Relaxed crystal structures

Zr2MnGa3 (P63/mmc), relaxed in r2SCAN:
{"group": "P6_3/mmc", "cell": {"a": 5.284, "c": 8.424}, "sites": [["Zr", "4f", "1/3", "2/3", 0.0611], ["Ga", "6h", 0.8297, 0.6594, 0.25], ["Mn", "2a", 0, 0, 0]]}

Sc2CrGa3 (P63/mmc), relaxed in r2SCAN:
{"group": "P6_3/mmc", "cell": {"a": 5.357, "c": 8.303}, "sites": [["Sc", "4f", "1/3", "2/3", 0.0563], ["Ga", "6h", 0.8304, 0.6608, 0.25], ["Cr", "2a", 0, 0, 0]]}

Zr2VGa3 (P63/mmc), relaxed in r2SCAN:
{"group": "P6_3/mmc", "cell": {"a": 5.306, "c": 8.5}, "sites": [["Zr", "4f", "1/3", "2/3", 0.0552], ["Ga", "6h", 0.8297, 0.6594, 0.25], ["V", "2a", 0, 0, 0]]}
